Relaxed crystal structures

Y2CuGe6 (Amm2), relaxed in r2SCAN:
{"group": "Amm2", "cell": {"a": 4.089, "b": 4.012, "c": 21.331}, "sites": [["Y", "2a", 0, 0, 0], ["Y", "2a", 0, 0, 0.3341], ["Cu", "2b", 0.5, 0, 0.5559], ["Ge", "2a", 0, 0, 0.615], ["Ge", "2a", 0, 0, 0.7302], ["Ge", "2b", 0.5, 0, 0.1156], ["Ge", "2b", 0.5, 0, 0.2313], ["Ge", "2b", 0.5, 0, 0.4475], ["Ge", "2b", 0.5, 0, 0.8764]]}

YCu2Be3 (P6/mmm), relaxed in r2SCAN:
{"group": "P6/mmm", "cell": {"a": 4.835, "c": 3.807}, "sites": [["Y", "1a", 0, 0, 0], ["Cu", "2c", "1/3", "2/3", 0], ["Be", "3g", 0.5, 0, 0.5]]}

Li2Y3CuGe3 (Amm2), relaxed in r2SCAN:
{"group": "Amm2", "cell": {"a": 4.188, "b": 12.264, "c": 6.923}, "sites": [["Y", "2b", 0.5, 0, 0.58], ["Y", "4e", 0.5, 0.2896, 0.7211], ["Cu", "2a", 0, 0, 0.2555], ["Li", "4d", 0, 0.1153, 0.9054], ["Ge", "4d", 0, 0.3365, 0.0067], ["Ge", "2b", 0.5, 0, 0.0273]]}

LiY2CuGe2 (P-6m2), relaxed in r2SCAN:
{"group": "P-6m2", "cell": {"a": 4.274, "c": 7.367}, "sites": [["Y", "2g", 0, 0, 0.2486], ["Cu", "1c", "1/3", "2/3", 0], ["Ge", "1e", "2/3", "1/3", 0], ["Ge", "1d", "1/3", "2/3", 0.5], ["Li", "1f", "2/3", "1/3", 0.5]]}

Li2Y3CuGe3 (P-6m2), relaxed in r2SCAN:
{"group": "P-6m2", "cell": {"a": 4.292, "c": 11.098}, "sites": [["Y", "2g", 0, 0, 0.1631], ["Y", "1b", 0, 0, 0.5], ["Cu", "1c", "1/3", "2/3", 0], ["Ge", "1e", "2/3", "1/3", 0], ["Ge", "2h", "1/3", "2/3", 0.3297], ["Li", "2i", "2/3", "1/3", 0.3179]]}

Li2Y3CuGe3 (R3m), relaxed in r2SCAN:
{"group": "R3m", "cell": {"a": 4.316, "c": 32.742}, "sites": [["Ge", "3a", 0, 0, 0], ["Ge", "3a", 0, 0, 0.7752], ["Ge", "3a", 0, 0, 0.2189], ["Y", "3a", 0, 0, 0.3881], ["Y", "3a", 0, 0, 0.5003], ["Y", "3a", 0, 0, 0.6111], ["Li", "3a", 0, 0, 0.1111], ["Cu", "3a", 0, 0, 0.8937], ["Li", "3a", 0, 0, 0.693]]}

LiY2CuSn2 (P3m1), relaxed in r2SCAN:
{"group": "P3m1", "cell": {"a": 4.581, "c": 7.349}, "sites": [["Y", "1a", 0, 0, 0], ["Y", "1a", 0, 0, 0.5059], ["Sn", "1b", "1/3", "2/3", 0.2327], ["Sn", "1c", "2/3", "1/3", 0.7337], ["Cu", "1b", "1/3", "2/3", 0.8236], ["Li", "1c", "2/3", "1/3", 0.2909]]}

LiY2CuGe2 (Pmmn), relaxed in r2SCAN:
{"group": "Pmmn", "origin": 2, "cell": {"a": 4.273, "b": 7.378, "c": 7.42}, "sites": [["Y", "4e", 0.25, -0.0032, 0.2567], ["Cu", "2a", 0.25, 0.25, 0.5827], ["Ge", "2a", 0.25, 0.25, 0.9141], ["Li", "2b", 0.25, 0.75, 0.9195], ["Ge", "2b", 0.25, 0.75, 0.5831]]}

Li2Y3CuSn3 (Amm2), relaxed in r2SCAN:
{"group": "Amm2", "cell": {"a": 4.513, "b": 12.808, "c": 7.148}, "sites": [["Y", "2b", 0.5, 0, 0.58], ["Y", "4e", 0.5, 0.2817, 0.7448], ["Cu", "2a", 0, 0, 0.2744], ["Li", "4d", 0, 0.1152, 0.9281], ["Sn", "4d", 0, 0.3362, 0.026], ["Sn", "2b", 0.5, 0, 0.0478]]}

Li2Y3CuGe3 (R3m), relaxed in r2SCAN:
{"group": "R3m", "cell": {"a": 4.372, "c": 32.565}, "sites": [["Ge", "3a", 0, 0, 0], ["Ge", "3a", 0, 0, 0.7759], ["Ge", "3a", 0, 0, 0.2192], ["Y", "3a", 0, 0, 0.3895], ["Y", "3a", 0, 0, 0.5005], ["Y", "3a", 0, 0, 0.6115], ["Li", "3a", 0, 0, 0.1151], ["Li", "3a", 0, 0, 0.8928], ["Cu", "3a", 0, 0, 0.6933]]}

Li4YCuSn2 (R3m), relaxed in r2SCAN:
{"group": "R3m", "cell": {"a": 4.632, "c": 23.055}, "sites": [["Y", "3a", 0, 0, 0], ["Cu", "3a", 0, 0, 0.1264], ["Sn", "3a", 0, 0, 0.2491], ["Li", "3a", 0, 0, 0.3935], ["Li", "3a", 0, 0, 0.5021], ["Li", "3a", 0, 0, 0.6136], ["Sn", "3a", 0, 0, 0.748], ["Li", "3a", 0, 0, 0.8671]]}

Y3CuAl3Ge2 (P-62m), relaxed in r2SCAN:
{"group": "P-62m", "cell": {"a": 7.011, "c": 4.151}, "sites": [["Y", "3g", 0.5977, 0, 0.5], ["Al", "3f", 0.2299, 0, 0], ["Ge", "2c", "1/3", "2/3", 0], ["Cu", "1b", 0, 0, 0.5]]}

Na2Y3CuGe3 (Amm2), relaxed in r2SCAN:
{"group": "Amm2", "cell": {"a": 4.251, "b": 12.809, "c": 7.313}, "sites": [["Y", "2b", 0.5, 0, 0.58], ["Y", "4e", 0.5, 0.2884, 0.7613], ["Cu", "2a", 0, 0, 0.3112], ["Na", "4d", 0, 0.1116, 0.9416], ["Ge", "4d", 0, 0.3371, 0.0422], ["Ge", "2b", 0.5, 0, 0.1272]]}

NaY2CuSn2 (P3m1), relaxed in PBEsol:
{"group": "P3m1", "cell": {"a": 4.713, "c": 7.185}, "sites": [["Y", "1a", 0, 0, 0], ["Y", "1a", 0, 0, 0.5144], ["Sn", "1b", "1/3", "2/3", 0.2338], ["Sn", "1c", "2/3", "1/3", 0.7439], ["Cu", "1b", "1/3", "2/3", 0.8331], ["Na", "1c", "2/3", "1/3", 0.2764]]}

Li2Y3CuGe3 (Amm2), relaxed in PBEsol:
{"group": "Amm2", "cell": {"a": 4.168, "b": 12.116, "c": 6.816}, "sites": [["Y", "2b", 0.5, 0, 0.58], ["Y", "4e", 0.5, 0.2876, 0.723], ["Cu", "2a", 0, 0, 0.2569], ["Li", "4d", 0, 0.1156, 0.907], ["Ge", "4d", 0, 0.3369, 0.0072], ["Ge", "2b", 0.5, 0, 0.0301]]}

NaY2CuGe2 (Pmc21), relaxed in PBEsol:
{"group": "Pmc2_1", "cell": {"a": 4.278, "b": 8.011, "c": 7.06}, "sites": [["Y", "2a", 0, 0.4313, 0.01], ["Y", "2b", 0.5, 0.0375, 0.9881], ["Cu", "2a", 0, 0.808, 0.1448], ["Na", "2b", 0.5, 0.6763, 0.8404], ["Ge", "2a", 0, 0.1197, 0.2614], ["Ge", "2b", 0.5, 0.3349, 0.7436]]}

LiY2CuGe2 (P21/m), relaxed in r2SCAN:
{"group": "P2_1/m", "cell": {"a": 7.187, "b": 4.271, "c": 7.536, "beta": 89.12}, "sites": [["Y", "2e", 0.0007, 0.25, 0.7241], ["Y", "2e", 0.5082, 0.25, 0.7923], ["Cu", "2e", 0.1981, 0.25, 0.0772], ["Li", "2e", 0.6738, 0.25, 0.4258], ["Ge", "2e", 0.2648, 0.25, 0.4045], ["Ge", "2e", 0.7747, 0.25, 0.0903]]}
